Relaxed surfaces of ZrS2 (C2/m)

Miller indices refer to the conventional cell with roughly a = 18.5 Å, b = 3.7 Å, c = 84.2 Å, beta = 138.5°. A slab's termination, or an adsorbate's site, needn't be the most stable one. Unless it was free, the lattice is the bulk crystal's, which may come from another functional.

A (5 1 -15) slab (208 S and 104 Zr atoms), relaxed in r2SCAN+rVV10 with the first 132 atoms held:
312
Lattice="13.0337 0 0 5.3997 56.0319 0 0 0 25.2462" pbc="T T F"
S 1.373 7.367 10.721
S 3.551 30.053 10.713
S 14.347 34.448 10.658
Zr 11.776 34.569 10.682
Zr 14.583 36.966 10.651
S 12.012 37.133 10.671
Zr 11.879 7.79 10.759
S 9.351 8.213 10.797
S 9.224 34.236 10.769
S 7.073 38.663 10.798
Zr 4.542 39.096 10.832
S 4.389 9.451 10.929
S 15.04 39.485 10.866
Zr 1.861 9.873 10.967
S 12.366 10.295 11.005
S 10.098 40.733 11.017
S 7.404 11.536 11.137
S 11.973 32.091 11.118
Zr 7.57 41.163 11.054
S 5.046 41.6 11.094
Zr 4.876 11.957 11.175
S 2.348 12.378 11.213
S 11.494 26.18 11.208
S 13.119 42.819 11.231
S 10.418 13.615 11.343
Zr 9.461 31.703 11.25
Zr 10.591 43.241 11.268
S 8.065 43.668 11.308
Zr 7.892 14.043 11.383
S 5.364 14.464 11.421
Zr 9.022 25.58 11.401
S 6.989 31.104 11.443
S 16.135 44.905 11.439
S 6.51 25.192 11.534
Zr 13.606 45.326 11.476
S 11.079 45.747 11.515
S 13.437 15.684 11.557
Zr 10.913 16.121 11.597
S 8.384 16.55 11.634
S 6.116 46.988 11.646
Zr 16.622 47.41 11.684
S 14.093 47.832 11.722
S 3.443 17.798 11.786
Zr 13.941 18.187 11.82
S 11.409 18.62 11.853
S 9.259 23.048 11.882
S 14.932 27.23 11.939
S 9.132 49.07 11.855
Zr 6.604 49.493 11.893
S 17.11 49.916 11.931
S 6.471 20.15 11.981
Zr 3.9 20.318 12
S 14.39 20.685 12.028
Zr 6.707 22.714 11.97
S 4.136 22.835 11.994
S 12.148 51.153 12.064
Zr 9.62 51.576 12.102
S 7.092 51.999 12.14
Zr 12.667 28.392 12.17
S 15.164 53.236 12.272
Zr 12.636 53.659 12.31
S 10.108 54.082 12.348
S 10.367 29.458 12.373
S 18.18 55.319 12.481
Zr 15.652 55.741 12.519
S 7.724 0.132 12.557
S 2.762 1.369 12.689
Zr 0.234 1.792 12.727
S 10.74 2.215 12.765
S 5.778 3.452 12.898
Zr 3.25 3.875 12.936
S 5.519 28.075 12.873
S 0.722 4.298 12.974
S 8.794 5.535 13.107
Zr 6.266 5.957 13.145
Zr 3.219 29.141 13.077
S 3.738 6.38 13.183
S 14.53 36.849 13.218
Zr 11.986 37.216 13.246
S 11.81 7.617 13.315
S 13.988 30.304 13.307
S 11.75 34.698 13.253
Zr 9.179 34.819 13.277
S 9.415 37.383 13.265
Zr 9.282 8.04 13.353
S 6.754 8.463 13.391
S 6.627 34.486 13.364
S 4.476 38.913 13.393
Zr 14.978 39.347 13.426
S 1.792 9.702 13.524
S 12.443 39.735 13.46
Zr 12.298 10.123 13.562
S 9.77 10.546 13.6
S 7.501 40.983 13.612
Zr 4.973 41.413 13.649
S 4.807 11.787 13.732
S 9.376 32.341 13.713
S 15.482 41.85 13.689
Zr 2.279 12.207 13.77
S 12.785 12.629 13.808
S 8.897 26.43 13.803
Zr 6.864 31.954 13.845
S 10.522 43.069 13.825
S 7.821 13.866 13.938
Zr 7.994 43.491 13.863
S 5.468 43.918 13.903
Zr 5.295 14.293 13.978
S 2.767 14.714 14.016
Zr 6.425 25.83 13.996
S 4.392 31.354 14.038
S 13.538 45.155 14.033
S 3.913 25.442 14.128
Zr 11.01 45.576 14.071
S 8.482 45.997 14.109
S 10.84 15.934 14.152
Zr 8.316 16.371 14.192
S 5.787 16.8 14.229
S 16.553 47.238 14.241
Zr 14.025 47.661 14.279
S 11.497 48.082 14.317
S 13.879 18.049 14.381
Zr 11.344 18.437 14.415
S 8.813 18.871 14.448
S 6.535 49.321 14.45
S 6.662 23.298 14.477
S 12.335 27.48 14.534
Zr 17.041 49.744 14.488
S 14.513 50.166 14.525
S 3.874 20.4 14.576
Zr 14.337 20.568 14.595
Zr 4.11 22.964 14.564
S 14.572 23.085 14.588
S 7.663 1.21 6.86
S 10.779 27.417 7.276
S 10.899 3.063 7.358
S 3.035 1.623 7.46
S 0.877 5.203 7.493
S 3.842 7.353 7.607
S 6.618 36.513 7.571
Zr 5.422 1.714 7.672
S 14.353 31.785 7.692
S 3.864 34.196 7.698
S 9.55 38.64 7.719
S 5.958 4.06 7.846
Zr 8.554 3.285 7.912
S 6.856 9.421 7.856
S 12.561 40.709 7.941
S 8.991 5.826 7.994
S 9.868 11.512 8.046
S 6.766 29.106 8.023
S 14.712 36.817 8.107
Zr 11.565 5.298 8.151
S 11.939 7.892 8.224
S 11.88 34.027 8.224
Zr 14.528 34.196 8.233
S 15.582 42.789 8.15
Zr 1.487 7.449 8.269
S 12.891 13.585 8.261
Zr 4.283 36.532 8.288
Zr 7.186 38.763 8.346
S 4.591 39.158 8.31
S 5.559 44.88 8.342
S 1.909 10.036 8.435
Zr 4.49 9.553 8.47
S 2.902 15.659 8.479
S 11.457 23.187 8.482
S 14.009 26.139 8.535
S 7.619 41.343 8.519
S 4.929 12.129 8.638
Zr 8.876 28.241 8.619
Zr 10.198 40.847 8.558
S 8.582 46.946 8.587
Zr 7.508 11.635 8.679
S 5.985 17.806 8.737
S 10.643 43.421 8.734
S 11.562 49.076 8.684
Zr 11.61 25.639 8.761
Zr 12.196 31.481 8.797
Zr 13.219 42.919 8.772
Zr 10.529 13.719 8.886
S 7.948 14.215 8.85
S 8.867 25.262 8.934
S 9.805 30.669 8.862
S 13.658 45.497 8.941
Zr 16.234 45.002 8.98
Zr 13.569 15.787 9.102
S 10.984 16.293 9.061
S 9.027 20.231 9.099
S 14.639 51.054 9.111
S 17.568 53.24 9.056
Zr 6.216 47.082 9.189
S 16.672 47.581 9.152
Zr 3.593 17.855 9.332
S 14.031 18.352 9.286
S 4.474 27.002 9.33
S 6.659 22.609 9.374
Zr 9.25 22.644 9.397
Zr 9.223 49.169 9.393
S 6.654 49.663 9.353
Zr 6.598 20.049 9.521
S 3.964 20.41 9.464
Zr 12.254 51.239 9.611
S 9.661 51.75 9.586
Zr 15.292 27.905 9.653
S 12.681 53.804 9.72
S 13.097 29.312 9.819
Zr 15.237 53.319 9.809
S 7.633 55.085 9.837
Zr 2.711 1.42 9.943
S 5.379 1.231 10.041
Zr 18.252 55.375 10.034
S 15.679 55.923 10.014
S 0.23 1.911 10.108
Zr 5.749 28.815 10.348
S 8.353 3.207 10.356
Zr 5.724 3.76 10.387
S 3.258 4.092 10.408
Zr 8.828 5.736 10.532
S 11.405 5.245 10.601
S 6.331 6.222 10.585
S 4.144 36.539 10.744
S 8.154 27.95 10.891
S 7.732 29.583 14.355
S 11.741 20.995 14.502
S 17.515 52.288 14.645
S 9.555 51.312 14.662
Zr 7.058 51.798 14.714
S 12.628 53.442 14.838
Zr 10.137 28.718 14.898
Zr 10.161 53.773 14.86
S 7.533 54.326 14.891
S 15.656 55.622 15.138
S 5.107 0.271 15.205
S 0.206 1.611 15.232
Zr 10.668 2.159 15.212
Zr 7.775 0.081 15.303
S 8.252 2.448 15.409
Zr 0.649 4.214 15.438
S 2.789 28.221 15.427
S 3.205 3.73 15.527
Zr 3.632 6.294 15.635
Zr 13.628 29.629 15.593
S 6.225 5.783 15.66
Zr 9.288 37.485 15.725
Zr 6.635 34.889 15.849
S 11.922 37.124 15.782
S 9.232 7.87 15.893
Zr 6.663 8.364 15.853
S 11.412 30.532 15.916
S 9.227 34.924 15.872
Zr 12.293 39.678 15.914
S 14.889 39.182 15.96
S 1.247 6.48 16.135
S 12.248 9.953 16.094
Zr 9.67 10.451 16.057
S 6.858 37.302 16.148
Zr 15.35 41.747 16.144
S 11.352 4.293 16.19
S 4.902 41.24 16.185
S 2.228 12.036 16.306
Zr 12.686 12.532 16.266
S 7.019 32.271 16.312
Zr 3.69 26.052 16.449
S 6.08 26.865 16.384
S 7.938 43.318 16.396
Zr 5.357 43.815 16.36
S 5.243 14.113 16.512
Zr 2.666 14.615 16.474
Zr 4.276 31.895 16.485
S 9.901 39.727 16.509
S 4.323 8.458 16.563
Zr 7.01 29.293 16.627
S 10.957 45.405 16.608
Zr 8.378 45.899 16.568
S 7.304 10.588 16.659
S 8.267 16.19 16.727
Zr 5.688 16.687 16.688
S 14.91 31.395 16.711
S 4.429 34.346 16.764
S 12.983 41.874 16.767
S 13.976 47.498 16.812
Zr 11.395 47.98 16.776
S 10.327 12.654 16.904
S 11.295 18.375 16.936
Zr 8.7 18.771 16.9
Zr 11.603 21.002 16.958
Zr 14.391 23.337 17.013
S 4.005 23.507 17.022
S 16.028 43.949 16.985
S 16.981 49.642 17.023
Zr 14.399 50.085 16.977
S 13.338 14.744 17.096
S 14.207 20.716 17.139
Zr 17.354 52.236 17.096
S 9.12 28.427 17.223
S 6.018 46.021 17.2
S 3.324 16.825 17.306
S 6.895 51.707 17.252
Zr 7.332 54.248 17.334
S 9.03 48.113 17.391
S 9.927 53.474 17.4
S 6.336 18.893 17.527
S 12.021 23.338 17.548
S 14.567 25.748 17.554
S 12.044 50.18 17.64
Zr 10.464 55.819 17.574
S 9.268 21.02 17.675
S 15.009 52.33 17.753
S 12.85 55.91 17.786
S 18.021 54.471 17.888
S 5.107 30.117 17.97
S 2.823 0.292 18.386

A (5 1 -18) slab (208 S and 104 Zr atoms), relaxed in r2SCAN+rVV10 with the first 114 atoms held:
312
Lattice="13.0337 0 0 0.1567 55.8265 0 0 0 25.3527" pbc="T T F"
S 8.375 2.409 10.721
Zr 5.847 2.822 10.818
S 7.96 13.519 10.794
S 3.889 47.955 10.84
S 3.319 3.235 10.914
Zr 4.827 27.32 10.873
S 12.267 37.682 10.947
Zr 1.361 48.368 10.937
Zr 9.735 38.107 11.04
S 11.866 48.781 11.033
S 3 14.708 11.099
S 7.2 38.487 11.128
S 11.391 4.442 11.218
Zr 0.476 15.135 11.2
S 2.527 28.348 11.223
Zr 8.863 4.855 11.315
S 10.981 15.555 11.296
S 6.905 49.988 11.337
S 6.335 5.269 11.411
Zr 4.377 50.401 11.434
S 10.713 26.909 11.525
S 2.258 39.702 11.453
Zr 12.764 40.122 11.549
S 1.849 50.815 11.53
S 6.04 16.77 11.62
S 10.239 40.549 11.65
S 1.373 6.475 11.715
Zr 3.504 17.15 11.708
Zr 11.879 6.888 11.812
S 0.973 17.574 11.801
S 9.921 52.021 11.834
S 9.351 7.302 11.908
Zr 8.412 27.936 11.876
Zr 7.393 52.435 11.931
S 5.279 41.738 11.955
S 4.865 52.848 12.027
S 9.068 19.071 12.141
Zr 2.751 42.15 12.051
S 0.225 42.567 12.15
S 4.389 8.51 12.212
Zr 6.497 19.235 12.184
S 1.057 25.15 12.217
Zr 1.861 8.922 12.309
S 3.953 19.594 12.262
Zr 11.619 24.529 12.324
S 6.148 29.055 12.266
S 12.937 54.055 12.331
S 12.366 9.335 12.405
S 11.855 21.954 12.448
S 9.107 24.127 12.401
Zr 10.409 54.468 12.428
Zr 9.304 21.612 12.487
S 6.733 21.728 12.528
S 8.295 43.774 12.451
Zr 5.767 44.186 12.548
S 7.881 54.881 12.524
S 3.239 44.597 12.644
S 7.404 10.546 12.708
S 2.762 0.261 12.828
Zr 4.876 10.957 12.805
S 3.91 33.414 12.825
Zr 0.234 0.675 12.925
S 2.348 11.369 12.901
S 11.821 33.188 12.905
Zr 1.339 33.531 12.865
S 11.31 45.808 12.948
S 10.74 1.088 13.021
Zr 12.058 30.614 13.028
S 1.536 31.016 12.952
Zr 8.782 46.221 13.044
S 4.495 26.088 13.087
S 9.586 29.993 13.136
S 6.69 35.548 13.09
S 6.254 46.633 13.14
S 10.418 12.575 13.203
Zr 4.146 35.908 13.169
S 1.575 36.071 13.212
S 5.778 2.295 13.325
Zr 7.892 12.993 13.302
Zr 3.25 2.708 13.422
S 5.364 13.405 13.398
S 1.292 47.841 13.445
S 0.722 3.121 13.518
Zr 2.23 27.206 13.477
Zr 11.798 48.254 13.541
S 9.67 37.568 13.551
Zr 7.139 37.993 13.645
S 9.27 48.668 13.638
S 0.403 14.594 13.703
S 4.603 38.373 13.733
S 8.794 4.328 13.822
Zr 10.913 15.021 13.804
S 12.964 28.234 13.828
Zr 6.266 4.741 13.919
S 8.384 15.441 13.9
S 4.308 49.874 13.942
S 3.738 5.155 14.015
Zr 1.78 50.288 14.038
S 8.116 26.795 14.129
S 12.695 39.588 14.057
S 12.286 50.701 14.135
S 3.443 16.656 14.224
Zr 10.167 40.008 14.153
S 11.81 6.361 14.319
Zr 0.907 17.036 14.312
S 7.642 40.435 14.254
Zr 9.282 6.774 14.416
S 11.409 17.46 14.406
S 7.324 51.907 14.439
S 6.754 7.188 14.512
Zr 5.816 27.822 14.48
Zr 4.796 52.321 14.535
S 2.682 41.624 14.559
S 2.268 52.734 14.632
S 7.66 0.965 6.932
S 12.331 11.198 6.892
S 3.174 46.51 7.053
S 6.914 30.85 7.419
S 9.622 27.598 7.481
S 7.698 11.5 7.553
S 2.507 13.034 7.588
S 11.989 35.889 7.584
S 3.025 1.245 7.656
S 10.879 2.752 7.671
Zr 5.414 1.283 7.834
Zr 10.088 11.557 7.771
S 4.49 33.275 7.804
S 9.451 33.335 7.809
S 1.698 38.167 7.775
S 11.572 46.79 7.776
S 6.394 48.298 7.791
S 5.51 15.113 8.038
S 2.07 30.383 7.971
S 7.102 35.871 8.045
Zr 0.927 46.829 7.954
Zr 0.172 13.123 8.218
Zr 4.438 30.703 8.227
Zr 7.058 33.298 8.201
Zr 8.552 2.857 8.291
S 0.875 4.755 8.255
S 10.611 13.852 8.284
Zr 9.681 35.713 8.336
S 5.944 3.575 8.383
S 5.069 28.29 8.43
Zr 4.067 48.404 8.41
S 9.423 50.303 8.373
S 3.788 6.933 8.521
S 8.54 17.226 8.527
Zr 7.655 28.559 8.478
Zr 12.401 38.11 8.535
S 9.811 38.372 8.529
S 4.757 40.019 8.532
S 1.458 49.121 8.502
S 12.339 52.481 8.642
Zr 3.16 15.142 8.69
S 0.571 15.63 8.69
S 0.124 26.93 8.712
Zr 11.542 4.848 8.811
S 8.946 5.346 8.795
S 7.692 42.183 8.783
Zr 7.057 50.394 8.931
S 4.46 50.892 8.914
Zr 2.369 40.155 9.037
S 12.803 40.648 9.083
Zr 6.184 17.175 9.196
S 3.584 17.659 9.222
Zr 1.463 6.897 9.289
S 11.937 7.373 9.261
S 11.619 19.435 9.253
S 1.201 22.435 9.281
Zr 11.175 28.071 9.4
Zr 10.013 52.444 9.408
S 7.452 52.919 9.38
Zr 5.362 42.172 9.528
S 2.8 42.668 9.51
S 6.88 8.633 9.564
Zr 9.218 19.295 9.688
S 6.54 19.676 9.717
S 2.399 54.207 9.687
Zr 4.47 8.907 9.796
Zr 1.195 24.871 9.771
S 3.571 25.396 9.773
S 10.79 43.925 9.809
S 1.892 9.442 9.852
S 9.299 21.805 9.922
S 11.55 24.254 9.862
Zr 13.026 54.456 9.915
S 10.04 10.719 10.042
Zr 7.371 10.968 9.983
Zr 11.975 21.781 9.972
Zr 8.383 44.173 10.037
S 10.439 54.99 9.97
S 5.398 0.419 10.097
Zr 2.714 0.73 10.104
S 7.252 26.59 10.146
S 9.006 29.666 10.103
S 5.798 44.713 10.091
S 4.885 11.435 10.224
S 0.911 45.965 10.217
Zr 11.261 46.277 10.225
S 0.228 1.162 10.343
S 1.497 33.315 10.28
Zr 3.993 33.622 10.281
S 12.252 30.174 10.446
Zr 1.687 30.67 10.394
S 4.268 36.146 10.541
S 8.774 46.707 10.462
S 13.043 12.658 10.622
S 4.273 31.097 10.591
S 6.688 33.405 10.581
Zr 6.802 36.005 10.597
Zr 10.415 13.161 10.763
S 9.415 35.581 10.771
S 1.227 19.562 14.581
Zr 0.227 41.981 14.59
S 10.633 42.484 14.731
S 6.375 18.997 14.812
Zr 3.841 19.138 14.756
S 3.955 21.738 14.772
S 6.37 24.046 14.762
S 1.868 8.436 14.89
S 11.424 24.969 14.907
Zr 8.956 24.472 14.958
S 10.415 53.98 15.01
Zr 12.415 8.866 15.128
S 9.731 9.178 15.136
Zr 6.65 21.521 15.072
S 9.146 21.828 15.073
S 5.758 43.707 15.129
S 1.637 25.476 15.25
S 3.391 28.553 15.207
Zr 7.929 54.412 15.249
S 4.845 10.429 15.262
Zr 2.26 10.97 15.316
S 0.603 44.423 15.311
S 5.245 54.724 15.256
S 0.204 0.153 15.382
Zr 10.651 0.687 15.438
S 1.343 33.337 15.43
Zr 11.702 33.362 15.381
Zr 3.272 44.175 15.37
S 12.887 11.217 15.544
S 12.127 30.888 15.491
S 8.751 45.7 15.501
S 7.072 29.746 15.579
Zr 9.448 30.272 15.581
S 4.103 35.466 15.636
Zr 6.173 46.235 15.557
S 8.244 0.936 15.666
Zr 1.425 35.848 15.665
S 7.843 12.475 15.842
Zr 5.281 12.971 15.824
S 3.763 46.509 15.788
Zr 0.63 2.698 15.944
S 3.19 2.224 15.973
Zr 12.502 27.072 15.952
S 9.442 32.708 16.071
S 12.058 35.708 16.099
S 7.059 37.483 16.131
S 11.739 47.77 16.092
Zr 9.18 48.246 16.064
Zr 4.459 37.968 16.156
S 10.874 14.495 16.269
Zr 8.274 14.987 16.316
S 6.182 4.251 16.439
Zr 3.586 4.748 16.422
Zr 12.135 50.294 16.541
S 2.951 12.959 16.569
S 10.519 28.213 16.641
S 1.697 49.797 16.558
S 11.338 2.662 16.711
S 10.072 39.513 16.663
Zr 7.483 40.001 16.663
S 5.886 15.123 16.821
S 0.831 16.771 16.823
Zr 11.275 17.033 16.817
S 2.103 37.916 16.826
S 6.855 48.21 16.832
S 9.184 6.022 16.85
Zr 6.576 6.739 16.943
Zr 2.988 26.584 16.875
S 5.573 26.852 16.922
S 1.219 4.84 16.98
Zr 0.962 19.43 17.016
S 4.698 51.567 16.969
Zr 6.205 24.439 17.126
S 13.066 41.29 17.069
Zr 10.471 42.02 17.135
S 9.767 50.388 17.097
Zr 2.09 52.285 17.062
Zr 3.585 21.844 17.151
S 3.541 19.272 17.307
S 5.133 40.03 17.314
Zr 9.715 8.314 17.399
S 8.573 24.759 17.381
S 1.192 21.807 17.543
S 6.153 21.867 17.548
Zr 5.229 53.86 17.519
S 4.249 6.845 17.561
S 12.104 8.353 17.576
S 8.945 16.976 17.578
Zr 0.555 43.586 17.582
S 12.797 52.391 17.681
S 7.618 53.898 17.697
S 11.688 19.254 17.769
S 8.135 42.109 17.764
S 2.945 43.643 17.799
S 3.729 24.292 17.934
S 1.02 27.545 17.871
S 7.469 8.632 18.3
S 2.983 54.177 18.421
S 11.346 43.945 18.461

A (5 1 -15) slab (208 S and 104 Zr atoms), relaxed in r2SCAN+rVV10 with the first 126 atoms held:
312
Lattice="13.0337 0 0 5.3997 56.0319 0 0 0 26.7832" pbc="T T F"
S 3.443 17.798 11.257
Zr 13.941 18.187 11.291
S 11.409 18.62 11.324
S 9.132 49.07 11.326
Zr 6.707 22.714 11.441
S 9.259 23.048 11.354
S 14.932 27.23 11.41
Zr 6.604 49.493 11.364
S 17.11 49.916 11.402
S 6.471 20.15 11.452
Zr 3.9 20.318 11.472
S 14.39 20.685 11.499
S 4.136 22.835 11.465
S 12.148 51.153 11.535
Zr 12.667 28.392 11.641
Zr 9.62 51.576 11.573
S 7.092 51.999 11.611
S 15.164 53.236 11.743
S 10.367 29.458 11.845
Zr 12.636 53.659 11.781
S 10.108 54.082 11.819
S 7.724 0.132 12.028
S 18.18 55.319 11.952
Zr 15.652 55.741 11.99
S 2.762 1.369 12.161
Zr 0.234 1.792 12.199
S 10.74 2.215 12.237
S 5.519 28.075 12.344
S 5.778 3.452 12.369
Zr 3.25 3.875 12.407
S 0.722 4.298 12.445
Zr 3.219 29.141 12.548
S 8.794 5.535 12.578
Zr 6.266 5.957 12.616
S 3.738 6.38 12.654
S 11.75 34.698 12.724
Zr 9.179 34.819 12.748
S 14.53 36.849 12.689
Zr 11.986 37.216 12.717
S 9.415 37.383 12.737
S 11.81 7.617 12.787
Zr 9.282 8.04 12.824
S 13.988 30.304 12.778
S 6.627 34.486 12.835
S 6.754 8.463 12.862
S 4.476 38.913 12.864
Zr 14.978 39.347 12.897
S 12.443 39.735 12.931
S 1.792 9.702 12.995
Zr 12.298 10.123 13.033
S 9.77 10.546 13.071
S 7.501 40.983 13.083
Zr 4.973 41.413 13.12
S 4.807 11.787 13.203
Zr 2.279 12.207 13.241
S 9.376 32.341 13.184
S 15.482 41.85 13.16
S 12.785 12.629 13.279
S 8.897 26.43 13.274
Zr 6.864 31.954 13.316
S 10.522 43.069 13.296
Zr 7.994 43.491 13.334
S 7.821 13.866 13.409
Zr 5.295 14.293 13.449
S 5.468 43.918 13.374
S 2.767 14.714 13.487
Zr 6.425 25.83 13.467
S 4.392 31.354 13.509
S 13.538 45.155 13.504
Zr 11.01 45.576 13.542
S 10.84 15.934 13.623
S 3.913 25.442 13.599
S 8.482 45.997 13.581
Zr 8.316 16.371 13.663
S 5.787 16.8 13.7
S 16.553 47.238 13.712
Zr 14.025 47.661 13.75
S 11.497 48.082 13.788
S 13.879 18.049 13.852
Zr 11.344 18.437 13.886
S 8.813 18.871 13.919
S 6.662 23.298 13.948
S 6.535 49.321 13.921
S 3.874 20.4 14.047
Zr 4.11 22.964 14.035
S 12.335 27.48 14.005
Zr 17.041 49.744 13.959
S 14.513 50.166 13.997
Zr 14.337 20.568 14.066
S 11.793 20.935 14.094
S 14.572 23.085 14.06
S 9.551 51.403 14.129
Zr 10.07 28.642 14.235
Zr 7.023 51.826 14.167
S 17.529 52.249 14.205
S 12.567 53.486 14.338
S 7.77 29.709 14.439
Zr 10.039 53.909 14.376
S 7.511 54.332 14.414
S 15.583 55.569 14.547
S 5.127 0.382 14.623
Zr 13.055 55.992 14.585
S 0.165 1.62 14.755
Zr 10.671 2.042 14.793
S 8.143 2.465 14.831
S 2.922 28.325 14.939
S 3.181 3.702 14.964
Zr 0.653 4.125 15.002
S 11.159 4.548 15.04
Zr 13.655 29.392 15.142
S 6.197 5.785 15.172
Zr 3.669 6.208 15.21
S 1.141 6.631 15.249
S 9.153 34.949 15.318
Zr 6.582 35.07 15.342
S 11.933 37.099 15.284
Zr 9.389 37.466 15.312
S 6.818 37.634 15.331
S 9.213 7.868 15.381
Zr 6.685 8.29 15.419
S 11.391 30.554 15.373
S 4.03 34.736 15.43
S 4.157 8.713 15.457
S 14.913 39.163 15.459
Zr 12.382 39.597 15.492
S 9.846 39.985 15.526
S 9.752 38.428 7.463
S 7.003 36.131 7.578
S 12.668 40.564 7.608
S 15.101 36.245 7.705
S 12.439 33.733 7.814
S 4.806 38.769 7.809
S 15.65 42.664 7.784
S 14.793 31.202 7.853
S 4.382 33.692 8.048
S 7.71 41.126 7.99
S 5.623 44.763 7.973
Zr 7.382 38.495 8.075
S 8.616 46.907 8.102
Zr 4.637 36.128 8.152
Zr 10.29 40.699 8.178
S 10.703 43.305 8.191
S 11.595 49.041 8.231
Zr 15.006 33.744 8.301
S 4.353 27.887 8.369
S 9.931 30.964 8.353
Zr 13.276 42.807 8.362
S 13.712 45.408 8.397
S 14.61 51.12 8.456
Zr 12.301 31.272 8.604
Zr 16.287 44.893 8.563
S 16.716 47.494 8.609
S 17.626 53.206 8.659
Zr 6.258 46.997 8.75
S 6.655 49.601 8.834
Zr 9.234 49.149 8.872
S 7.607 55.291 8.864
S 9.668 51.738 9.039
S 5.224 1.341 9.074
S 12.881 28.845 9.102
Zr 12.245 51.249 9.076
Zr 15.443 29.005 9.209
S 12.687 53.828 9.245
S 8.239 3.425 9.279
Zr 15.263 53.331 9.285
S 11.257 5.505 9.494
Zr 18.279 55.415 9.493
S 15.703 55.912 9.455
Zr 2.862 1.466 9.702
S 0.285 1.963 9.664
S 1.236 7.593 9.692
S 7.995 27.577 9.684
Zr 5.878 3.549 9.91
S 3.301 4.046 9.873
S 4.259 9.667 9.918
Zr 8.895 5.631 10.12
S 6.317 6.129 10.082
S 7.273 11.755 10.104
Zr 6.017 28.812 10.067
S 12.159 37.019 10.097
S 9.364 34.217 10.219
Zr 11.861 34.484 10.191
Zr 14.704 36.835 10.178
Zr 11.911 7.713 10.329
S 9.334 8.21 10.29
S 13.273 16.03 10.321
Zr 4.563 39.066 10.298
S 15.073 39.352 10.272
S 10.316 13.803 10.376
Zr 1.897 9.796 10.539
S 12.35 10.293 10.505
S 3.797 30.458 10.501
S 4.272 36.503 10.532
S 7.152 38.632 10.506
Zr 7.536 41.196 10.495
S 5.02 41.567 10.532
S 14.552 34.275 10.609
S 10.11 40.725 10.623
Zr 4.914 11.879 10.749
S 2.335 12.374 10.708
Zr 9.508 31.607 10.709
Zr 10.538 43.295 10.7
S 13.107 42.813 10.81
S 8.033 43.688 10.755
S 5.36 14.456 10.921
S 11.419 26.249 10.886
S 7.039 31.101 10.855
S 12.105 32.031 10.87
Zr 13.551 45.383 10.901
Zr 7.939 13.951 10.96
S 6.457 25.143 11.016
Zr 9.137 25.54 11.011
S 16.115 44.887 11.013
S 11.043 45.784 10.967
S 8.399 16.532 11.117
Zr 16.573 47.456 11.117
Zr 10.957 16.027 11.155
S 6.111 46.946 11.204
S 14.063 47.867 11.173
S 12.259 9.916 15.61
S 7.177 10.838 15.579
Zr 15.365 41.757 15.628
Zr 9.749 10.327 15.666
S 4.89 41.251 15.667
S 2.246 12 15.816
S 10.207 12.897 15.771
Zr 4.152 32.244 15.772
S 6.832 32.64 15.768
Zr 5.35 43.832 15.823
Zr 12.772 12.4 15.882
S 14.217 25.752 15.913
S 6.25 26.683 15.928
S 14.904 31.535 15.897
S 7.929 43.328 15.862
S 5.256 14.095 16.028
S 13.215 14.971 15.973
Zr 8.375 45.905 16.035
Zr 2.75 14.489 16.083
Zr 3.781 26.177 16.074
S 10.954 45.409 16.075
S 3.179 17.059 16.16
S 11.77 23.509 16.175
Zr 11.392 47.988 16.244
S 8.269 16.217 16.251
Zr 5.753 16.587 16.288
S 6.137 19.151 16.278
S 9.017 21.281 16.251
S 9.492 27.326 16.282
S 13.973 47.491 16.278
S 16.007 43.981 16.407
S 11.25 18.432 16.511
Zr 8.726 18.718 16.485
S 13.05 41.754 16.462
S 16.988 49.573 16.493
Zr 14.412 50.071 16.454
Zr 11.619 20.949 16.605
Zr 14.461 23.3 16.592
S 3.925 23.567 16.564
S 14.163 20.765 16.686
Zr 7.272 28.972 16.716
S 6.016 46.029 16.679
S 6.971 51.655 16.701
Zr 17.428 52.153 16.663
S 9.03 48.117 16.865
S 9.988 53.738 16.911
Zr 7.411 54.235 16.873
Zr 5.027 0.286 17.081
S 5.294 30.207 17.1
S 12.053 50.191 17.091
S 13.004 55.82 17.119
S 10.619 1.872 17.328
Zr 8.044 2.369 17.29
S 15.066 52.279 17.289
S 0.602 3.956 17.538
Zr 11.06 4.453 17.498
S 18.084 54.359 17.504
Zr 10.88 28.779 17.574
S 2.665 0.41 17.709
S 3.621 6.046 17.744
Zr 1.044 6.535 17.708
S 13.442 28.939 17.681
S 5.682 2.493 17.919
S 6.634 8.183 17.949
Zr 4.055 8.634 17.911
Zr 7.031 10.787 18.033
S 8.697 4.578 18.124
S 9.606 10.29 18.175
Zr 10.035 12.891 18.22
Zr 14.021 26.512 18.179
S 11.713 6.664 18.327
S 12.611 12.376 18.386
Zr 13.047 14.977 18.421
S 3.358 26.82 18.43
S 8.936 29.897 18.414
Zr 11.317 24.04 18.482
S 1.694 8.742 18.552
S 2.586 14.479 18.592
Zr 2.999 17.085 18.605
Zr 8.652 21.656 18.631
S 4.673 10.877 18.681
Zr 5.907 19.289 18.709
S 8.907 24.092 18.735
S 7.666 13.02 18.81
S 5.579 16.658 18.793
S 11.53 26.582 18.931
S 10.673 15.12 19
S 8.483 19.015 18.974
S 13.884 24.051 18.97
S 11.222 21.539 19.078
S 13.655 17.219 19.175
S 6.286 21.653 19.205
S 3.537 19.356 19.32
